Relaxed structures: I-42d CuInS2(110) on Pm-3m LaAlO3(110)

1 cell of CuInS2(110) on 2 of LaAlO3(110), with [1-1-1] along [1-11]; the film is strained by −2.9% and −3.8% in the plane and +3.6% along its normal. The learned potential PET-MAD placed the film on the substrate, for up to three pairs of terminations. DFT then relaxed up to 6 Å on each side of the interface, with the rest of the substrate held and the rest of the film rigid, and the same atoms of each slab alone.

The strained slab of I-42d CuInS2(110) alone (12 Cu, 12 In and 24 S atoms), relaxed in r2SCAN+rVV10:
48
Lattice="3.7748 5.3384 0 -3.7748 5.3384 0 0 0 35.84" pbc="T T F"
S -2.171 6.577 6.579
S 1.904 6.662 6.724
In -0.224 7.673 7.319
Cu -0.038 2.388 7.463
Cu -1.965 5.652 8.638
S -0.184 4.131 8.8
In 1.912 5.444 8.866
S 0.143 9.393 9.022
S -1.85 6.714 10.719
In -0.065 2.822 10.887
Cu -0.053 8.114 10.9
S 1.735 6.707 10.999
S -0.156 9.397 12.769
In -1.934 5.487 12.887
Cu 1.841 5.468 12.89
S 0.063 4.061 13.009
S 1.952 6.731 14.781
Cu -0.046 2.802 14.9
In -0.047 8.154 14.903
S -2.045 6.727 15.023
S -0.156 4.059 16.795
Cu -1.934 5.468 16.916
In 1.84 5.487 16.913
S 0.063 9.4 17.035
S -1.823 6.731 18.806
In -0.047 2.815 18.928
Cu -0.047 8.14 18.926
S 1.73 6.727 19.049
S -0.156 9.397 20.821
In -1.934 5.487 20.939
Cu 1.841 5.468 20.942
S 0.063 4.061 21.061
S 1.952 6.731 22.832
Cu -0.046 2.802 22.951
In -0.047 8.154 22.954
S -2.045 6.727 23.074
S -0.143 4.04 24.845
Cu -1.94 5.431 24.933
In 1.826 5.502 24.959
S 0.033 9.384 25.116
S -1.75 6.724 26.805
In 0.032 2.776 26.978
S 1.706 6.806 27.045
Cu -0.079 8.329 27.18
Cu 1.859 5.055 28.371
In -2.111 4.996 28.492
S 0.015 3.998 29.112
S -0.272 9.238 29.251
